Relaxed structures from a DFT study of a Si dangling bond (backed by three N) near the interface of Si3N4 on the polar faces of Al0.25Ga0.75N

They can include metastable forms and reference structures, such as a clean host or a free molecule. Learned potentials proposed many of the starting structures, and made any amorphous part.

A reaction's end (Al20FGa55H22N146Si50), relaxed in r2SCAN:
294
Lattice="11.4786 0 0 -0.4415 11.4701 0 -0.3003 -0.2072 23.7841" pbc="T T T"
H 7.277 10.313 0.019
N 10.195 1.204 0.474
N 0.045 6.635 0.548
N 9.173 4.413 0.683
N 6.988 1.985 0.781
N 3.83 2.718 0.837
N 0.748 3.526 0.841
N 6.089 5.03 0.77
N 2.126 8.901 0.837
N 10.563 9.684 0.818
N 4.302 11.084 0.777
N 1.635 0.42 0.942
N 3.102 5.809 0.943
N 8.302 7.374 0.921
N 5.243 8.046 0.907
N 7.467 10.426 1.005
Ga 8.74 2.501 1.24
Ga 10.14 7.861 1.331
Al 9.249 10.971 1.309
Ga 6.536 0.282 1.42
Ga 3.358 0.897 1.437
Al 0.404 1.681 1.352
Ga 5.687 3.192 1.397
Ga 10.95 4.877 1.401
Ga 7.834 5.575 1.447
Al 4.763 6.273 1.448
Ga 1.793 7.053 1.375
Al 0.839 10.191 1.407
Ga 2.578 4.102 1.456
Ga 6.986 8.636 1.541
Ga 3.901 9.334 1.492
N 8.79 2.517 3.249
N 9.227 10.94 3.228
N 0.358 1.757 3.268
N 10.964 4.848 3.312
N 10.103 7.845 3.29
N 0.862 10.078 3.318
N 6.527 0.209 3.367
N 3.491 0.957 3.382
N 5.662 3.323 3.355
N 2.576 4.059 3.403
N 7.825 5.549 3.368
N 4.824 6.331 3.37
N 1.737 7.115 3.371
N 6.947 8.616 3.449
N 3.897 9.323 3.417
Ga 1.684 0.447 3.916
Ga 10.097 1.244 3.938
Ga 6.997 2.015 3.928
Ga 9.202 4.288 3.949
Al 3.043 5.831 3.923
Ga 10.547 9.652 3.925
Ga 3.902 2.756 3.985
Ga 0.805 3.519 3.963
Al 6.087 5.059 3.972
Ga -0.032 6.612 3.989
Ga 8.332 7.345 3.974
Al 5.216 8.081 4.011
Al 2.138 8.859 3.993
Ga 7.456 10.437 3.965
Ga 4.345 11.146 4.031
N 3 5.845 5.848
N 1.695 0.46 5.888
N 10.098 1.228 5.89
N 6.988 1.958 5.899
N 3.896 2.751 5.927
N 0.776 3.545 5.917
N 9.253 4.301 5.898
N 6.107 5.044 5.856
N -0.029 6.56 5.939
N 8.336 7.362 5.91
N 5.192 8.131 5.891
N 2.166 8.854 5.895
N 10.537 9.653 5.876
N 7.423 10.457 5.917
N 4.37 11.13 5.982
Al 6.548 0.214 6.529
Ga 8.762 2.499 6.509
Ga 5.67 3.26 6.531
Ga 2.571 4.052 6.52
Al 10.984 4.803 6.517
Ga 7.874 5.559 6.494
Ga 4.775 6.321 6.516
Al 1.723 7.097 6.489
Ga 10.115 7.875 6.527
Ga 6.977 8.645 6.502
Al 3.894 9.367 6.523
Ga 0.832 10.146 6.547
Ga 9.212 10.916 6.539
Ga 3.455 0.964 6.56
Ga 0.386 1.737 6.553
N 6.539 0.215 8.433
N 8.759 2.5 8.45
N 10.995 4.791 8.412
N 7.829 5.554 8.429
N 1.73 7.097 8.377
N 6.946 8.626 8.445
N 3.924 9.329 8.413
N 3.425 1.001 8.523
N 0.419 1.698 8.522
N 5.634 3.284 8.489
N 2.615 4.006 8.481
N 4.83 6.316 8.475
N 10.109 7.912 8.467
N 0.848 10.19 8.519
N 9.213 10.912 8.49
Ga 9.203 4.311 9.021
Al 6.11 5.033 9.047
Ga -0.036 6.605 9.02
Ga 8.318 7.361 9.01
Al 5.224 8.091 9.028
Ga 10.09 1.233 9.104
Ga 6.983 1.997 9.088
Al 3.902 2.756 9.099
Ga 0.843 3.514 9.123
Ga 3.023 5.815 9.087
Ga 2.156 8.857 9.112
Ga 7.429 10.408 9.085
Ga 4.312 11.134 9.066
Al 1.72 0.452 9.165
Ga 10.561 9.692 9.189
N 9.201 4.31 10.941
N 6.132 5.002 10.942
N -0.012 6.646 10.94
N 8.347 7.384 10.916
N 5.212 8.086 10.916
N 10.071 1.291 11.047
N 3.907 2.764 11
N 2.968 5.841 11.036
N 7.431 10.41 11.047
N 4.266 11.049 11.007
N 1.689 0.451 11.088
N 7.041 1.98 11.059
N 0.82 3.489 11.12
N 2.182 8.806 11.08
N 10.56 9.754 11.208
Ga 10.975 4.868 11.511
Ga 6.467 0.168 11.593
Al 0.353 1.702 11.646
Al 8.791 2.576 11.569
Ga 5.676 3.23 11.625
Ga 7.871 5.62 11.573
Ga 4.788 6.272 11.554
Ga 10.101 7.899 11.602
Ga 6.986 8.594 11.563
Al 3.93 9.267 11.606
Ga 3.475 0.967 11.71
Al 1.671 7.071 11.676
Ga 2.6 4.053 11.763
Ga 9.132 11.024 11.759
Ga 0.944 10.117 11.867
H 0.234 1.495 13.223
H 3.701 1.122 13.286
N 6.097 0.022 13.427
N 8.952 2.939 13.369
N 10.818 5.201 13.428
N 6.977 8.272 13.449
N 8.098 5.768 13.475
N 5.004 6.105 13.46
N 1.397 7.15 13.549
N 9.995 7.818 13.496
N 2.934 4.271 13.643
N 4.059 8.692 13.558
N 5.569 3.15 13.736
N 9.024 -0.001 13.805
N 1.574 9.83 13.816
H -0.001 4.53 13.853
Si 9.174 4.564 13.91
H 6.534 3.424 13.964
Si 8.397 7.407 14.007
Si 5.488 7.618 14.045
H 4.263 9.627 13.952
Si -0.213 6.839 14.116
Si 4.525 4.646 14.182
H 0.46 2.618 14.284
Si 2.381 8.343 14.316
H 9.32 10.972 14.356
Si 5.618 1.354 14.458
Si 6.961 11.192 14.49
Si 8.848 1.735 14.567
N 0.563 3.363 14.985
Si 2.159 3.898 15.108
Si 0.891 10.594 15.112
N 7.268 1.395 15.152
N 1.521 0.796 15.378
N 10.666 10.636 15.537
N 9.324 4.336 15.554
N 3.354 2.745 15.704
N 8.46 7.871 15.711
N 4.657 0.477 15.773
N 10.103 1.828 15.774
N 5.683 7.653 15.762
N 6.579 10.18 15.789
N 4.651 4.847 15.944
N -0.391 6.802 15.872
Si 10.656 3.442 16.026
N 2.8 8.043 16.008
Si -0.105 0.794 16.141
Si 3.014 1.178 16.139
F 7.044 4.987 16.122
H 6.062 5.161 16.115
H 8.985 5.025 16.201
N 1.918 5.253 16.233
Si 7.034 8.593 16.302
Si 4.362 7.933 16.749
Si 9.789 7.582 16.753
N 1.278 10.018 16.756
Si 5.263 10.87 16.78
H 6.414 2.113 16.939
Si 4.493 3.335 16.857
Si 0.472 5.752 17.006
Si 3.382 5.406 17.073
Si -0.373 10.19 17.159
N 4.237 9.58 17.386
N 11.082 4.197 17.481
Si 2.501 9.164 17.459
N 5.671 2.382 17.591
N 2.585 1.357 17.789
N 10.289 8.913 17.802
N -0.15 0.311 17.867
H 6.708 6.218 17.895
N 6.846 0.132 18.035
N 9.374 6.438 17.953
N 4.035 6.701 17.953
N 7.085 8.781 18.017
N 3.451 4.01 18.058
H 2.039 0.611 18.194
N 0.593 6.744 18.447
H 8.748 2.134 18.477
Si 7.909 6.022 18.698
Si 7.366 10.37 18.742
Si 2.644 2.731 18.805
Si 10.044 3.892 18.904
Si 5.907 1.283 19.014
N 9.628 2.209 18.982
N 8.331 4.439 19.194
Si 10.551 6.517 19.231
N 2.099 8.849 19.195
Si 10.354 0.69 19.28
N 8.972 10.678 19.368
Si 10.105 9.302 19.504
Si 6.508 8.126 19.583
Si 4.266 6.285 19.681
N 4.97 -0.054 19.812
N 1.275 3.027 19.832
Si 1.593 7.27 19.8
N 10.907 4.981 19.939
N 3.793 2.313 19.987
N 5.412 4.909 20.022
N 2.554 5.863 20.131
N 4.892 7.928 20.121
N 6.385 2.482 20.237
N 7.509 6.885 20.165
N 9.906 7.779 20.185
N 6.636 9.761 20.182
Si 7.099 4.047 20.299
N 2.134 0.324 20.369
Si 1.713 10.067 20.439
Si 1.105 4.657 20.472
N -0.032 9.895 20.458
Si 4.881 3.379 20.616
Si 3.766 0.749 20.655
Si 4.782 9.743 20.66
Si 1.116 1.597 20.918
N 10.977 0.941 21.003
H -0.392 10.708 20.975
N 0.706 7.375 21.427
Si 8.708 7.402 21.353
H 0.163 8.239 21.386
N 3.136 9.882 21.532
Si 7.262 10.114 21.778
N 8.354 0.307 22.012
N 7.344 4.325 22.038
N 0.769 4.834 22.187
N 9.549 6.044 22.235
N 8.232 8.788 22.196
N 4.067 0.948 22.334
H 7.548 0.856 22.335
N 4.501 3.654 22.274
N 5.528 10.155 22.266
Si 9.798 1.267 22.375
N 1.661 2.3 22.401
N 10.103 3.046 22.382
H 5.468 6.146 22.398
Si -0.161 6.249 22.512
Si 8.955 4.416 22.692
Si 5.761 4.756 22.801
Si 4.046 10.833 22.812
Si 3.417 2.418 22.901
Si 0.365 3.355 22.902
H 1.901 8.672 23.599
H 10.2 9.452 23.578
H 7.943 7.32 23.694
H 4.973 7.897 23.67

A reaction's end (Al20FGa55H22N146Si50), relaxed in r2SCAN:
294
Lattice="11.4786 0 0 -0.4415 11.4701 0 -0.3003 -0.2072 23.7841" pbc="T T T"
H 7.268 10.33 0.012
N 10.198 1.198 0.482
N 0.037 6.63 0.537
N 9.179 4.405 0.688
N 6.994 1.978 0.781
N 3.839 2.713 0.836
N 0.75 3.515 0.849
N 6.085 5.025 0.777
N 2.124 8.896 0.834
N 10.561 9.679 0.813
N 4.308 11.076 0.77
N 1.637 0.415 0.943
N 3.101 5.803 0.945
N 8.303 7.368 0.909
N 5.242 8.039 0.906
N 7.468 10.42 0.998
Ga 8.744 2.495 1.247
Ga 10.137 7.856 1.326
Al 9.248 10.966 1.31
Ga 6.537 0.276 1.422
Ga 3.362 0.89 1.433
Al 0.405 1.674 1.36
Ga 5.692 3.184 1.403
Ga 10.954 4.871 1.403
Ga 7.836 5.572 1.443
Ga 1.789 7.047 1.369
Al 0.839 10.185 1.408
Ga 2.582 4.094 1.456
Al 4.761 6.269 1.453
Ga 6.986 8.63 1.533
Ga 3.901 9.329 1.489
N 9.226 10.935 3.227
N 0.358 1.752 3.273
N 8.79 2.514 3.253
N 10.965 4.845 3.313
N 10.101 7.841 3.286
N 0.86 10.074 3.318
N 6.527 0.205 3.368
N 3.491 0.953 3.379
N 5.663 3.319 3.358
N 2.577 4.054 3.403
N 7.824 5.547 3.365
N 4.823 6.329 3.372
N 1.734 7.111 3.367
N 6.947 8.612 3.443
N 3.896 9.319 3.415
Ga 1.685 0.442 3.917
Ga 10.097 1.239 3.941
Ga 6.998 2.011 3.932
Al 3.041 5.828 3.922
Ga 10.546 9.648 3.925
Ga 3.903 2.752 3.986
Ga 0.805 3.516 3.965
Ga 9.201 4.286 3.95
Al 6.087 5.056 3.972
Ga -0.034 6.61 3.989
Ga 8.331 7.343 3.972
Al 5.215 8.078 4.01
Al 2.136 8.855 3.991
Ga 7.455 10.432 3.965
Ga 4.344 11.142 4.03
N 2.997 5.844 5.847
N 1.693 0.459 5.888
N 10.095 1.227 5.892
N 6.986 1.957 5.901
N 3.894 2.75 5.927
N 0.774 3.544 5.918
N 9.251 4.301 5.899
N 6.105 5.043 5.856
N -0.032 6.559 5.939
N 8.334 7.36 5.908
N 5.19 8.13 5.889
N 2.163 8.852 5.893
N 10.534 9.651 5.877
N 7.42 10.455 5.917
N 4.368 11.129 5.982
Al 6.546 0.213 6.53
Ga 8.76 2.499 6.511
Ga 5.668 3.26 6.532
Ga 2.568 4.051 6.521
Al 10.981 4.802 6.519
Ga 7.872 5.558 6.496
Ga 4.773 6.321 6.516
Al 1.72 7.096 6.489
Ga 10.111 7.874 6.529
Ga 6.975 8.644 6.503
Al 3.892 9.366 6.521
Ga 0.83 10.145 6.545
Ga 9.209 10.915 6.54
Ga 3.452 0.964 6.56
Ga 0.384 1.737 6.554
N 6.535 0.218 8.434
N 10.99 4.791 8.414
N 7.824 5.555 8.431
N 1.724 7.097 8.378
N 6.943 8.627 8.446
N 3.921 9.331 8.41
N 3.42 1.003 8.521
N 0.415 1.701 8.523
N 8.756 2.504 8.452
N 5.629 3.287 8.49
N 2.61 4.007 8.482
N 4.826 6.317 8.474
N 10.103 7.912 8.47
N 0.843 10.192 8.517
N 9.209 10.915 8.491
Ga 9.198 4.314 9.027
Ga -0.041 6.604 9.022
Ga 8.312 7.361 9.015
Al 5.22 8.092 9.028
Ga 10.086 1.236 9.105
Ga 6.979 2.002 9.09
Al 3.897 2.758 9.101
Ga 0.839 3.517 9.129
Al 6.105 5.035 9.051
Ga 3.019 5.816 9.087
Ga 2.152 8.859 9.109
Ga 7.425 10.41 9.085
Ga 4.307 11.136 9.063
Al 1.716 0.455 9.163
Ga 10.556 9.694 9.187
N 9.193 4.316 10.949
N 6.125 5.007 10.946
N -0.021 6.645 10.943
N 8.339 7.384 10.924
N 5.209 8.091 10.915
N 10.066 1.297 11.048
N 3.901 2.767 10.999
N 2.963 5.844 11.033
N 7.425 10.415 11.048
N 4.259 11.054 11.002
N 1.683 0.456 11.084
N 7.037 1.989 11.061
N 0.815 3.495 11.128
N 2.177 8.81 11.075
N 10.553 9.757 11.206
Ga 10.967 4.869 11.522
Ga 6.458 0.178 11.585
Al 0.349 1.706 11.649
Al 8.787 2.581 11.575
Ga 5.665 3.236 11.633
Ga 7.859 5.622 11.584
Ga 4.779 6.278 11.557
Ga 10.095 7.902 11.6
Ga 6.98 8.599 11.567
Al 3.925 9.273 11.601
Ga 3.468 0.971 11.71
Al 1.665 7.074 11.668
Ga 2.6 4.058 11.775
Ga 9.127 11.03 11.755
Ga 0.938 10.122 11.861
H 0.228 1.492 13.225
H 3.686 1.128 13.285
N 6.084 0.045 13.416
N 8.958 2.945 13.378
N 10.798 5.204 13.448
N 8.074 5.765 13.5
N 4.995 6.123 13.458
N 1.388 7.16 13.536
N 9.987 7.817 13.492
N 6.977 8.28 13.456
N 4.054 8.708 13.55
N 2.94 4.279 13.648
N 5.565 3.163 13.735
N 9.017 0.009 13.8
N 1.562 9.843 13.804
H -0.015 4.534 13.869
Si 9.157 4.565 13.93
H 4.253 9.642 13.946
H 6.536 3.422 13.951
Si 8.393 7.409 14.008
Si 5.482 7.629 14.048
Si -0.216 6.844 14.112
Si 4.533 4.673 14.215
H 0.425 2.632 14.289
Si 2.371 8.357 14.296
H 9.308 10.976 14.354
Si 5.605 1.371 14.456
Si 6.948 11.216 14.472
Si 8.843 1.736 14.571
N 0.539 3.375 14.991
N 7.26 1.411 15.144
Si 2.156 3.892 15.104
Si 0.888 10.605 15.107
N 1.519 0.804 15.382
N 10.662 10.643 15.535
N 9.223 4.312 15.592
N 3.36 2.746 15.707
N 8.462 7.857 15.716
N 4.656 0.479 15.772
N 10.092 1.829 15.785
N 5.68 7.68 15.766
N 6.57 10.205 15.763
N 4.66 4.864 15.949
N -0.39 6.797 15.864
Si 10.621 3.45 16.038
N 2.782 8.061 15.981
Si -0.104 0.8 16.146
Si 3.018 1.184 16.144
H 8.972 5.066 16.212
N 1.912 5.251 16.213
Si 7.044 8.634 16.27
Si 4.327 7.94 16.718
N 1.277 10.019 16.747
Si 4.518 3.37 16.844
Si 9.802 7.578 16.754
Si 5.264 10.878 16.777
H 6.416 2.108 16.939
Si 3.377 5.399 17.046
Si 0.484 5.754 17
Si -0.371 10.186 17.151
F 7.166 5.412 17.396
N 4.236 9.579 17.377
N -0.387 4.192 17.483
Si 2.497 9.169 17.461
N 5.675 2.389 17.588
N 2.585 1.35 17.792
N 10.297 8.909 17.802
N -0.134 0.297 17.87
N 6.855 0.145 18.032
N 9.46 6.413 17.956
N 3.9 6.73 17.957
H 6.322 7.044 17.956
N 7.145 8.845 17.976
N 3.454 4.016 18.055
H 5.697 6.685 18.143
H 2.016 0.616 18.186
N 0.639 6.758 18.431
H 8.791 2.145 18.554
Si 8.052 5.851 18.657
Si 7.386 10.395 18.744
Si 2.663 2.727 18.797
Si 5.905 1.29 19.008
N 9.704 2.183 19
Si 10.159 3.848 18.964
Si 10.618 6.52 19.241
N 2.109 8.858 19.199
Si 10.395 0.661 19.298
N 8.478 4.385 19.36
N 8.991 10.673 19.39
Si 6.511 8.107 19.488
Si 10.113 9.291 19.505
Si 4.242 6.283 19.702
N 4.985 -0.066 19.809
N 1.304 3.021 19.85
Si 1.618 7.273 19.796
N 11.005 4.992 19.944
N 3.828 2.301 19.965
N 5.42 4.915 20.007
N 7.513 6.823 20.006
N 4.906 7.924 20.104
N 6.405 2.482 20.236
N 2.567 5.861 20.176
N 9.911 7.764 20.179
N 6.644 9.735 20.156
Si 7.144 4.024 20.345
N 2.151 0.319 20.374
Si 1.724 10.065 20.446
Si 1.167 4.655 20.508
N -0.022 9.883 20.463
Si 3.786 0.742 20.649
Si 4.897 3.385 20.601
Si 4.797 9.722 20.649
Si 1.138 1.587 20.933
N 11.006 0.919 21.026
H -0.385 10.686 20.992
Si 8.684 7.334 21.289
N 0.709 7.365 21.418
H 0.168 8.23 21.381
N 3.146 9.87 21.533
Si 7.26 10.058 21.759
N 8.383 0.247 22.028
N 7.339 4.318 22.07
N 0.79 4.825 22.213
N 9.548 6.007 22.202
N 8.174 8.687 22.157
N 4.085 0.941 22.329
N 4.505 3.651 22.262
N 5.538 10.137 22.257
H 7.583 0.775 22.398
Si 9.814 1.24 22.384
N 1.677 2.293 22.413
N 10.111 3.026 22.383
H 5.466 6.14 22.4
Si -0.163 6.235 22.501
Si 8.962 4.395 22.699
Si 5.754 4.75 22.812
Si 4.058 10.821 22.804
Si 3.433 2.41 22.901
Si 0.374 3.343 22.911
H 1.9 8.67 23.597
H 10.217 9.449 23.572
H 7.947 7.328 23.681
H 4.971 7.888 23.669

A reaction's end (Al20FGa55H20N146Si50), relaxed in r2SCAN:
292
Lattice="11.4786 0 0 -0.4415 11.4701 0 -0.3003 -0.2072 23.7841" pbc="T T T"
H 7.268 10.322 0.015
N 10.196 1.202 0.473
N 0.041 6.633 0.538
N 9.174 4.41 0.681
N 6.989 1.982 0.779
N 3.831 2.715 0.835
N 0.749 3.522 0.839
N 6.088 5.028 0.768
N 2.124 8.9 0.835
N 10.56 9.682 0.814
N 4.303 11.081 0.774
N 1.634 0.418 0.94
N 3.1 5.806 0.941
N 8.302 7.372 0.914
N 5.242 8.043 0.905
N 7.466 10.424 1
Ga 8.74 2.499 1.241
Ga 10.138 7.859 1.327
Al 9.248 10.97 1.308
Ga 6.535 0.28 1.421
Ga 3.357 0.894 1.435
Al 0.403 1.679 1.352
Ga 5.687 3.189 1.397
Ga 10.951 4.874 1.399
Ga 7.834 5.573 1.444
Al 4.762 6.271 1.448
Ga 1.791 7.05 1.371
Al 0.838 10.189 1.407
Ga 2.578 4.098 1.455
Ga 6.985 8.634 1.537
Ga 3.9 9.332 1.491
N 8.789 2.516 3.249
N 9.226 10.938 3.226
N 0.356 1.755 3.268
N 10.963 4.847 3.309
N 10.101 7.843 3.286
N 0.859 10.077 3.318
N 6.525 0.207 3.367
N 3.489 0.955 3.38
N 5.66 3.322 3.354
N 2.574 4.057 3.401
N 7.823 5.548 3.365
N 4.822 6.33 3.368
N 1.734 7.113 3.367
N 6.946 8.614 3.445
N 3.895 9.321 3.416
Ga 1.682 0.446 3.917
Ga 10.096 1.242 3.938
Ga 6.996 2.014 3.929
Ga 9.2 4.287 3.948
Al 3.04 5.83 3.922
Ga 10.545 9.65 3.925
Ga 3.901 2.754 3.985
Ga 0.803 3.518 3.963
Al 6.085 5.057 3.971
Ga -0.035 6.61 3.988
Ga 8.33 7.344 3.972
Al 5.214 8.079 4.01
Al 2.135 8.857 3.992
Ga 7.454 10.435 3.965
Ga 4.342 11.144 4.03
N 2.996 5.845 5.846
N 1.691 0.461 5.888
N 10.095 1.228 5.89
N 6.986 1.958 5.899
N 3.893 2.751 5.926
N 0.772 3.545 5.917
N 9.25 4.301 5.898
N 6.104 5.043 5.855
N -0.033 6.559 5.938
N 8.334 7.361 5.908
N 5.189 8.13 5.889
N 2.162 8.853 5.893
N 10.534 9.652 5.876
N 7.42 10.456 5.916
N 4.367 11.13 5.981
Al 6.545 0.214 6.528
Ga 8.759 2.5 6.511
Ga 5.667 3.26 6.531
Ga 2.567 4.052 6.52
Al 10.98 4.802 6.519
Ga 7.871 5.558 6.494
Ga 4.772 6.32 6.515
Al 1.719 7.096 6.489
Ga 10.111 7.875 6.529
Ga 6.975 8.644 6.501
Al 3.891 9.366 6.521
Ga 0.829 10.146 6.546
Ga 9.209 10.917 6.539
Ga 3.451 0.964 6.56
Ga 0.383 1.738 6.555
N 6.535 0.216 8.432
N 10.989 4.791 8.415
N 7.824 5.554 8.429
N 1.723 7.097 8.378
N 6.943 8.626 8.444
N 3.919 9.33 8.41
N 3.42 1.002 8.522
N 0.415 1.7 8.526
N 8.755 2.502 8.452
N 5.629 3.284 8.489
N 2.609 4.007 8.481
N 4.825 6.316 8.473
N 10.104 7.911 8.47
N 0.844 10.192 8.519
N 9.21 10.915 8.49
Ga 9.197 4.312 9.027
Al 6.105 5.033 9.048
Ga -0.041 6.603 9.024
Ga 8.313 7.36 9.012
Al 5.22 8.091 9.026
Ga 10.085 1.236 9.108
Ga 6.978 1.998 9.091
Al 3.896 2.757 9.101
Ga 0.839 3.517 9.13
Ga 3.018 5.815 9.087
Ga 2.151 8.858 9.11
Ga 7.425 10.409 9.082
Ga 4.307 11.135 9.063
Al 1.715 0.454 9.166
Ga 10.557 9.693 9.188
N 6.126 5.002 10.941
N -0.02 6.643 10.947
N 8.341 7.381 10.92
N 5.208 8.089 10.912
N 3.9 2.765 10.999
N 9.191 4.313 10.95
N 2.961 5.842 11.033
N 7.428 10.412 11.043
N 4.26 11.05 11.003
N 1.684 0.455 11.091
N 10.066 1.296 11.052
N 7.037 1.982 11.062
N 0.814 3.495 11.129
N 2.175 8.807 11.076
N 10.555 9.755 11.207
Ga 10.964 4.867 11.525
Ga 6.462 0.168 11.589
Al 8.784 2.579 11.578
Ga 5.666 3.231 11.629
Ga 7.857 5.621 11.581
Ga 4.78 6.274 11.551
Ga 10.095 7.901 11.601
Ga 6.981 8.597 11.56
Al 3.924 9.269 11.602
Ga 3.472 0.969 11.709
Al 0.349 1.707 11.653
Al 1.666 7.071 11.673
Ga 2.6 4.058 11.778
Ga 9.127 11.026 11.755
Ga 0.94 10.118 11.866
H 0.226 1.507 13.23
H 3.715 1.125 13.287
N 6.091 0.012 13.42
N 8.942 2.946 13.384
N 4.999 6.116 13.448
N 6.976 8.285 13.446
N 10.79 5.202 13.452
N 8.07 5.771 13.497
N 1.389 7.154 13.545
N 9.987 7.819 13.494
N 4.05 8.699 13.547
N 5.57 3.147 13.724
N 2.945 4.276 13.651
N 9.02 -0.001 13.801
N 1.566 9.834 13.812
H 6.542 3.4 13.941
H -0.02 4.536 13.871
Si 9.144 4.567 13.934
H 4.253 9.633 13.943
Si 8.39 7.416 14.005
Si 5.48 7.626 14.035
Si -0.218 6.843 14.114
Si 4.546 4.663 14.206
H 0.438 2.65 14.293
Si 2.377 8.347 14.311
Si 5.602 1.347 14.447
H 9.318 10.973 14.352
Si 6.954 11.186 14.483
Si 8.836 1.724 14.566
N 0.546 3.388 15.001
N 7.257 1.389 15.144
Si 2.169 3.898 15.116
Si 0.89 10.605 15.108
N 1.521 0.807 15.378
N 10.664 10.649 15.533
N 9.2 4.321 15.602
N 3.365 2.739 15.707
N 5.674 7.673 15.742
N 8.461 7.858 15.714
N 4.655 0.466 15.769
N 10.091 1.837 15.772
N 6.59 10.182 15.789
N 4.689 4.842 15.935
N -0.389 6.794 15.868
Si 10.614 3.459 16.028
N 2.799 8.051 16
Si -0.105 0.809 16.137
Si 3.02 1.179 16.143
H 9.022 5.109 16.208
N 1.942 5.254 16.239
Si 7.028 8.588 16.292
Si 9.802 7.587 16.748
Si 4.362 7.93 16.742
N 1.279 10.023 16.75
Si 4.535 3.354 16.835
Si 5.265 10.865 16.775
H 6.421 2.074 16.925
Si 3.433 5.4 17.048
Si 0.498 5.755 17.001
Si -0.371 10.198 17.152
N 4.24 9.578 17.384
N 11.075 4.21 17.47
Si 2.505 9.167 17.45
N 5.693 2.374 17.58
F 6.807 5.985 17.642
N 2.591 1.353 17.791
N 10.296 8.916 17.796
N -0.147 0.314 17.863
N 6.851 0.126 18.031
N 9.413 6.435 17.951
N 4.024 6.712 17.952
N 7.083 8.773 18.006
N 3.489 4.011 18.053
H 2.027 0.621 18.195
N 0.619 6.753 18.438
H 8.758 2.144 18.502
Si 7.988 5.977 18.697
Si 7.37 10.364 18.733
Si 2.669 2.736 18.791
Si 10.087 3.879 18.919
Si 5.914 1.282 19.006
N 9.652 2.204 18.984
N 8.377 4.423 19.23
Si 10.591 6.519 19.232
N 2.108 8.853 19.192
Si 10.364 0.681 19.279
N 8.977 10.671 19.365
Si 10.11 9.298 19.499
Si 6.5 8.131 19.564
Si 4.276 6.276 19.669
N 4.977 -0.06 19.81
N 1.295 3.029 19.825
Si 1.617 7.27 19.793
N 10.947 4.984 19.936
N 3.808 2.308 19.981
N 5.427 4.905 20.027
N 2.57 5.859 20.138
N 7.501 6.866 20.094
N 4.896 7.922 20.123
N 6.398 2.477 20.233
N 9.906 7.772 20.176
N 6.639 9.757 20.172
Si 7.109 4.041 20.306
N 2.141 0.321 20.366
Si 1.717 10.066 20.435
Si 1.138 4.657 20.477
N -0.028 9.89 20.455
Si 4.891 3.374 20.614
Si 3.773 0.746 20.65
Si 4.781 9.739 20.656
Si 1.126 1.597 20.911
N 10.987 0.935 21.001
H -0.388 10.702 20.973
Si 8.699 7.377 21.326
N 0.71 7.368 21.414
H 0.17 8.234 21.373
N 3.138 9.878 21.531
Si 7.26 10.096 21.771
N 8.367 0.284 22.015
N 7.346 4.322 22.042
N 0.779 4.83 22.19
N 9.547 6.03 22.215
N 8.205 8.748 22.175
N 4.071 0.944 22.33
N 4.505 3.649 22.271
N 5.531 10.149 22.261
H 7.563 0.828 22.354
Si 9.806 1.258 22.374
N 1.667 2.297 22.397
N 10.107 3.039 22.377
H 5.474 6.145 22.396
Si -0.159 6.243 22.501
Si 8.957 4.406 22.691
Si 5.761 4.753 22.799
Si 4.049 10.829 22.809
Si 3.421 2.413 22.899
Si 0.37 3.351 22.899
H 1.9 8.673 23.597
H 10.208 9.452 23.574
H 7.944 7.322 23.688
H 4.969 7.893 23.668
